Relaxed structures: Fm-3m LaMg3(111) on Pn-3m SiC2N4(111)

3 cells of LaMg3(111) on 1 of SiC2N4(111), with [11-2] along [10-1]; the film is strained by +2.6% and +2.6% in the plane and −0.9% along its normal. The learned potential PET-MAD placed the film on the substrate, for up to three pairs of terminations. DFT then relaxed up to 6 Å on each side of the interface, with the rest of the substrate held and the rest of the film rigid, and the same atoms of each slab alone.

The interface (20 C, 9 La, 27 Mg, 40 N and 10 Si atoms), relaxed in r2SCAN+rVV10:
106
Lattice="9.3895 0 0 -4.6948 8.1316 0 0 0 43.2" pbc="T T F"
N 8.855 0.623 6.57
C 9.133 0.301 7.691
C 7.15 3.517 7.848
N -1.082 3.932 7.756
N 6.016 3.112 7.882
N 1.472 5.182 7.946
C 2.371 4.34 8.048
Si -0.161 5.287 7.974
N -0.875 6.764 7.974
N 3.306 3.602 8.097
C -0.584 7.964 8.091
N 4.302 0.99 8.194
Si 4.575 2.593 8.658
N -4.641 8.079 8.858
N 4.727 2.706 10.296
Si -4.692 8.13 10.482
N -3.329 7.33 11.122
N 3.333 7.343 11.128
N 0.006 1.569 11.153
C 0 2.711 11.512
C 4.695 2.711 11.512
C -2.347 6.776 11.512
C 2.347 6.776 11.512
N 0 3.844 11.913
N -1.366 6.21 11.913
N 1.366 6.21 11.913
Si 0 5.421 12.471
N 4.695 2.711 12.714
N 0 5.421 14.144
Si 4.695 2.711 14.387
N 3.329 1.922 14.945
N 6.061 1.922 14.945
N 4.695 4.288 14.945
C 2.347 1.355 15.346
C 7.042 1.355 15.346
C 0 5.421 15.346
C 4.695 5.421 15.346
N 1.366 0.789 15.746
N 8.024 0.789 15.746
N 4.695 6.554 15.746
Si 0 0 16.304
N 0 5.421 16.548
N 0 0 17.977
Si 0 5.421 18.221
N -1.366 4.632 18.778
N 1.366 4.632 18.778
N 0 6.998 18.778
C 0 0 19.179
C 4.695 0 19.179
C -2.347 4.066 19.179
C 2.347 4.066 19.179
N 4.691 1.12 19.618
N 3.318 3.495 19.598
N 6.058 3.5 19.569
Si 4.698 2.715 20.137
N 4.669 8.127 20.381
N 4.747 2.787 21.832
Si 4.609 8.006 22.041
C -2.637 6.232 22.311
N -1.62 5.575 22.377
N 0.956 6.429 22.39
C 2.025 6.991 22.365
C 0.347 2.576 22.48
N 0.4 3.771 22.466
N -3.719 6.786 22.587
N 3.015 7.699 22.579
N 0.462 1.355 22.706
C 4.545 2.277 22.911
Si -0.094 5.274 23.323
N 4.369 1.827 24.035
La 1.153 7.917 24.839
La 1.892 1.937 24.865
La -2.875 5.652 24.907
Mg 4.909 2.739 26.025
Mg 0.198 4.881 25.989
Mg 4.411 7.861 26.104
Mg 7.831 2.474 27.045
Mg 3.145 5.138 27.053
Mg -1.536 7.862 27.202
Mg 1.539 2.46 28.135
Mg 1.626 7.847 28.109
Mg 6.224 5.138 28.178
La 4.679 2.384 29.164
La -0.03 5.187 29.173
La 4.739 7.88 29.235
Mg 7.817 2.43 30.297
Mg 3.123 5.14 30.297
Mg -1.572 7.851 30.297
Mg 1.558 2.428 31.404
Mg 6.253 5.139 31.404
Mg 1.558 7.849 31.404
Mg 4.686 2.432 32.407
Mg -0.009 5.142 32.407
Mg 4.686 7.853 32.407
La 7.811 2.434 33.548
La 3.117 5.144 33.548
La -1.578 7.855 33.548
Mg 1.556 2.429 35.047
Mg 6.251 5.14 35.047
Mg 1.556 7.85 35.047
Mg 4.683 2.426 35.393
Mg -0.012 5.136 35.393
Mg 4.683 7.847 35.393
Mg 7.808 2.426 36.634
Mg 3.113 5.136 36.634
Mg -1.582 7.847 36.634

The slab of Pn-3m SiC2N4(111) alone (20 C, 40 N and 10 Si atoms), relaxed in r2SCAN+rVV10:
70
Lattice="9.3895 0 0 -4.6948 8.1316 0 0 0 30.24" pbc="T T F"
N 8.855 0.623 6.802
C 9.133 0.301 7.923
N -1.082 3.932 7.988
N 6.016 3.112 8.114
C 7.15 3.517 8.08
N 1.472 5.182 8.178
Si -0.161 5.287 8.206
N -0.875 6.764 8.205
N 3.306 3.602 8.329
C 2.371 4.34 8.28
C -0.584 7.964 8.323
N 4.302 0.99 8.425
Si 4.575 2.593 8.89
N -4.641 8.079 9.09
N 4.727 2.706 10.528
Si -4.692 8.13 10.714
N 0.006 1.569 11.384
N -3.329 7.33 11.354
N 3.333 7.343 11.36
C 0 2.711 11.744
C 4.695 2.711 11.744
C -2.347 6.776 11.744
C 2.347 6.776 11.744
N 0 3.844 12.145
N -1.366 6.21 12.145
N 1.366 6.21 12.145
Si 0 5.421 12.703
N 4.695 2.711 12.946
N 0 5.421 14.376
Si 4.695 2.711 14.619
N 3.329 1.922 15.177
N 6.061 1.922 15.177
N 4.695 4.288 15.177
C 2.347 1.355 15.578
C 7.042 1.355 15.578
C 0 5.421 15.578
C 4.695 5.421 15.578
N 1.366 0.789 15.978
N 8.024 0.789 15.978
N 4.695 6.554 15.978
Si 0 0 16.536
N 0 5.421 16.779
N 0 0 18.209
Si 0 5.421 18.453
N -1.366 4.632 19.01
N 1.366 4.632 19.01
N 0 6.998 19.01
C 0 0 19.411
C 4.695 0 19.411
C -2.347 4.066 19.411
C 2.347 4.066 19.411
N 3.385 3.52 19.653
N 4.737 1.148 19.752
N 6.103 3.504 19.909
Si 4.674 2.717 20.424
N 0.044 0.042 20.615
N 4.465 2.719 22.074
Si 4.509 7.866 22.22
N 1.321 5.308 22.407
C 2.29 6.053 22.401
N 3.267 6.72 22.417
C 3.282 2.373 22.458
Si -0.254 5.018 22.615
N -1.267 6.288 22.736
N 2.194 2.069 22.814
N -0.834 3.523 22.84
C -2.415 6.707 22.808
C -0.683 2.313 22.91
N -3.509 7.153 22.921
N 8.683 1.128 23.032

The strained slab of Fm-3m LaMg3(111) alone (9 La and 27 Mg atoms), relaxed in r2SCAN+rVV10:
36
Lattice="9.3895 0 0 -4.6948 8.1316 0 0 0 25.6" pbc="T T F"
La 0.825 2.555 6.937
La 6.306 4.811 6.94
La 6.285 0.264 6.968
Mg 4.1 2.547 7.901
Mg -0.047 5.554 7.922
Mg 4.66 7.647 7.901
Mg 2.918 5.27 9
Mg -1.779 7.979 9
Mg 7.622 2.576 9.16
Mg 1.413 2.562 10.112
Mg 6.017 5.324 10.115
Mg 1.328 7.937 10.152
La 4.546 2.574 11.138
La -0.238 5.227 11.131
La 4.466 8.044 11.138
Mg 7.61 2.555 12.252
Mg 2.915 5.266 12.252
Mg -1.78 7.976 12.252
Mg 1.35 2.554 13.359
Mg 6.045 5.264 13.359
Mg 1.35 7.975 13.359
Mg 4.479 2.557 14.362
Mg -0.216 5.268 14.362
Mg 4.479 7.978 14.362
La 7.604 2.559 15.503
La 2.909 5.27 15.503
La -1.786 7.98 15.503
Mg 1.348 2.555 17.002
Mg 6.043 5.265 17.002
Mg 1.348 7.976 17.002
Mg 4.476 2.551 17.347
Mg -0.219 5.262 17.347
Mg 4.476 7.972 17.347
Mg 7.6 2.551 18.588
Mg 2.905 5.262 18.588
Mg -1.789 7.973 18.588

The interface (20 C, 9 La, 27 Mg, 40 N and 10 Si atoms), relaxed in r2SCAN+rVV10:
106
Lattice="9.3895 0 0 -4.6948 8.1316 0 0 0 43.2" pbc="T T F"
N 8.855 0.623 6.955
C 9.133 0.301 8.076
N -1.082 3.932 8.141
C 7.15 3.517 8.233
N 6.016 3.112 8.267
N 1.472 5.182 8.331
C 2.371 4.34 8.433
Si -0.161 5.287 8.359
N -0.875 6.764 8.359
N 3.306 3.602 8.482
C -0.584 7.964 8.476
N 4.302 0.99 8.578
Si 4.575 2.593 9.043
N -4.641 8.079 9.243
N 4.727 2.706 10.681
Si -4.692 8.13 10.867
N 0.006 1.569 11.538
N -3.329 7.33 11.507
N 3.333 7.343 11.513
C 0 2.711 11.898
C 4.695 2.711 11.898
C -2.347 6.776 11.898
C 2.347 6.776 11.898
N 0 3.844 12.298
N -1.366 6.21 12.298
N 1.366 6.21 12.298
Si 0 5.421 12.856
N 4.695 2.711 13.099
N 0 5.421 14.529
Si 4.695 2.711 14.772
N 3.329 1.922 15.33
N 6.061 1.922 15.33
N 4.695 4.288 15.33
C 2.347 1.355 15.731
C 7.042 1.355 15.731
C 0 5.421 15.731
C 4.695 5.421 15.731
N 1.366 0.789 16.131
N 8.024 0.789 16.131
N 4.695 6.554 16.131
Si 0 0 16.689
N 0 5.421 16.933
N 0 0 18.362
Si 0 5.421 18.606
N -1.366 4.632 19.163
N 1.366 4.632 19.163
N 0 6.998 19.163
C 0 0 19.564
C 4.695 0 19.564
C -2.347 4.066 19.564
C 2.347 4.066 19.564
N 4.674 1.112 20.026
N 3.326 3.501 19.979
N 6.062 3.511 19.991
Si 4.693 2.705 20.534
N 9.349 0.039 20.767
N -1.03 5.918 22.114
N 4.697 2.628 22.263
C -2.052 6.519 22.284
Si -4.385 8.109 22.388
N 1.743 6.278 22.526
N -3.049 7.106 22.732
C 0.523 2.71 22.926
N 0.653 3.896 22.87
C 2.723 6.843 22.894
C 4.96 3.615 23.01
N 0.445 1.492 23.141
Si 0.287 5.628 23.34
N 3.711 7.474 23.307
Mg 4.46 0.925 23.753
N 5.205 4.458 23.812
Mg -3.317 6.133 24.833
Mg 1.279 3.883 25.39
La 8.619 0.83 25.605
La -0.071 6.791 26.131
La 4.722 3.413 26.178
Mg 2.441 1.068 26.855
Mg -1.495 3.866 27.002
Mg 3.048 6.112 27.067
Mg -3.341 6.375 28.062
Mg 6.091 1.007 28.247
Mg 1.385 3.712 28.325
Mg -0.211 0.976 29.047
Mg 4.46 3.732 29.346
Mg -0.239 6.378 29.305
La 2.898 0.997 30.284
La -1.797 3.707 30.284
La 2.898 6.418 30.284
Mg 6.029 0.997 31.312
Mg 1.334 3.707 31.312
Mg -3.361 6.418 31.312
Mg -0.236 0.991 32.434
Mg 4.458 3.701 32.434
Mg -0.236 6.412 32.434
Mg 2.891 0.995 33.425
Mg -1.804 3.705 33.425
Mg 2.891 6.416 33.425
La 6.021 0.998 34.604
La 1.327 3.708 34.604
La -3.368 6.419 34.604
Mg -0.238 0.994 35.717
Mg 4.457 3.705 35.717
Mg -0.238 6.415 35.717
Mg 2.889 0.992 36.326
Mg -1.806 3.702 36.326
Mg 2.889 6.413 36.326

The strained slab of Fm-3m LaMg3(111) alone (9 La and 27 Mg atoms), relaxed in r2SCAN+rVV10:
36
Lattice="9.3895 0 0 -4.6948 8.1316 0 0 0 25.6" pbc="T T F"
Mg 2.443 0.931 6.656
Mg 1.198 3.673 7.657
Mg -3.452 6.292 7.673
La -0.152 6.812 8.336
La 8.805 0.915 8.413
La 4.466 3.212 8.356
Mg -1.707 3.98 9.409
Mg 2.993 6.033 9.425
Mg 2.508 0.931 9.652
Mg 5.995 0.926 10.665
Mg 1.283 3.644 10.71
Mg -3.435 6.358 10.716
Mg -0.291 6.354 11.637
Mg -0.251 0.929 11.707
Mg 4.403 3.645 11.652
La 2.862 0.936 12.789
La -1.833 3.647 12.789
La 2.862 6.357 12.789
Mg 5.993 0.936 13.818
Mg 1.298 3.647 13.818
Mg -3.397 6.357 13.818
Mg -0.272 0.93 14.939
Mg 4.423 3.641 14.939
Mg -0.272 6.351 14.939
Mg 2.855 0.934 15.93
Mg -1.84 3.644 15.93
Mg 2.855 6.355 15.93
La 5.986 0.937 17.109
La 1.291 3.648 17.109
La -3.404 6.358 17.109
Mg -0.274 0.933 18.222
Mg 4.421 3.644 18.222
Mg -0.274 6.354 18.222
Mg 2.853 0.931 18.831
Mg -1.841 3.642 18.831
Mg 2.853 6.352 18.831

The interface (20 C, 9 La, 27 Mg, 40 N and 10 Si atoms), relaxed in r2SCAN+rVV10:
106
Lattice="9.3895 0 0 -4.6948 8.1316 0 0 0 43.2" pbc="T T F"
N 8.855 0.623 6.605
C 9.133 0.301 7.726
N -1.082 3.932 7.791
N 6.016 3.112 7.917
C 7.15 3.517 7.883
N 1.472 5.182 7.981
Si -0.161 5.287 8.009
N -0.875 6.764 8.008
N 3.306 3.602 8.132
C 2.371 4.34 8.083
C -0.584 7.964 8.126
N 4.302 0.99 8.228
Si 4.575 2.593 8.693
N -4.641 8.079 8.893
N 4.727 2.706 10.331
Si -4.692 8.13 10.517
N 0.006 1.569 11.188
N -3.329 7.33 11.157
N 3.333 7.343 11.163
C 0 2.711 11.547
C 4.695 2.711 11.547
C -2.347 6.776 11.547
C 2.347 6.776 11.547
N 0 3.844 11.948
N -1.366 6.21 11.948
N 1.366 6.21 11.948
Si 0 5.421 12.506
N 4.695 2.711 12.749
N 0 5.421 14.179
Si 4.695 2.711 14.422
N 3.329 1.922 14.98
N 6.061 1.922 14.98
N 4.695 4.288 14.98
C 2.347 1.355 15.381
C 7.042 1.355 15.381
C 0 5.421 15.381
C 4.695 5.421 15.381
N 1.366 0.789 15.781
N 8.024 0.789 15.781
N 4.695 6.554 15.781
Si 0 0 16.339
N 0 5.421 16.583
N 0 0 18.012
Si 0 5.421 18.256
N -1.366 4.632 18.813
N 1.366 4.632 18.813
N 0 6.998 18.813
C 0 0 19.214
C 4.695 0 19.214
C -2.347 4.066 19.214
C 2.347 4.066 19.214
N 4.693 1.121 19.65
N 3.325 3.494 19.611
N 6.061 3.487 19.591
Si 4.697 2.715 20.184
N 4.738 8.05 20.416
N 4.742 2.805 21.855
Si 9.024 0.098 22.022
N 2.738 7.873 22.396
N -0.075 1.706 22.454
N -1.954 5.991 22.459
C 1.73 7.199 22.476
C -2.973 6.593 22.604
N 0.694 6.595 22.554
C -0.104 2.881 22.701
N -4.047 7.144 22.928
C 4.474 2.587 23.017
N -0.032 4.033 23.095
Si -0.503 5.721 23.476
N 4.262 2.39 24.197
Mg 5.117 6.484 25.041
Mg 5.14 0.802 25.195
Mg 0.497 3.549 25.211
Mg 3.756 3.437 26.017
Mg -1.016 6.165 26.15
Mg 8.353 0.795 26.405
Mg 2.133 6.103 26.653
Mg 2.141 0.697 26.9
Mg 6.84 3.428 26.955
La 5.197 6.146 28.165
La 5.349 0.583 28.306
La 0.658 3.418 28.263
Mg 3.813 3.319 29.205
Mg -1.06 6.039 29.246
Mg 8.458 0.705 29.359
Mg 2.175 0.65 30.367
Mg 6.87 3.36 30.367
Mg 2.175 6.071 30.367
Mg 5.304 0.65 31.475
Mg 0.609 3.361 31.475
Mg 5.304 6.071 31.475
La 8.429 0.652 32.47
La 3.734 3.362 32.47
La -0.961 6.073 32.47
Mg 2.172 0.651 33.499
Mg 6.867 3.361 33.499
Mg 2.172 6.072 33.499
Mg 5.301 0.645 34.675
Mg 0.607 3.356 34.675
Mg 5.301 6.066 34.675
Mg 8.433 0.645 35.634
Mg 3.738 3.356 35.634
Mg -0.957 6.066 35.634
La 2.169 0.644 36.661
La 6.864 3.354 36.661
La 2.169 6.065 36.661

The strained slab of Fm-3m LaMg3(111) alone (9 La and 27 Mg atoms), relaxed in r2SCAN+rVV10:
36
Lattice="9.3895 0 0 -4.6948 8.1316 0 0 0 25.6" pbc="T T F"
Mg 5.298 0.53 7.051
Mg 0.603 3.244 7.052
Mg 5.297 5.952 7.051
Mg 8.439 0.551 8.2
Mg 3.744 3.262 8.2
Mg -0.95 5.972 8.2
Mg 2.177 0.548 8.569
Mg 6.872 3.259 8.571
Mg 2.177 5.969 8.573
La 5.312 0.555 10.079
La 0.616 3.262 10.079
La 5.311 5.977 10.079
Mg 8.431 0.538 11.213
Mg 3.736 3.25 11.213
Mg -0.957 5.959 11.212
Mg 2.174 0.541 12.272
Mg 6.868 3.252 12.272
Mg 2.173 5.962 12.272
Mg 5.302 0.541 13.38
Mg 0.607 3.252 13.38
Mg 5.302 5.962 13.38
La 8.427 0.543 14.375
La 3.732 3.254 14.375
La -0.963 5.964 14.375
Mg 2.171 0.542 15.404
Mg 6.865 3.252 15.404
Mg 2.17 5.963 15.404
Mg 5.3 0.536 16.58
Mg 0.605 3.247 16.58
Mg 5.3 5.957 16.58
Mg 8.431 0.536 17.539
Mg 3.736 3.247 17.539
Mg -0.959 5.958 17.539
La 2.167 0.535 18.566
La 6.862 3.246 18.566
La 2.167 5.956 18.566
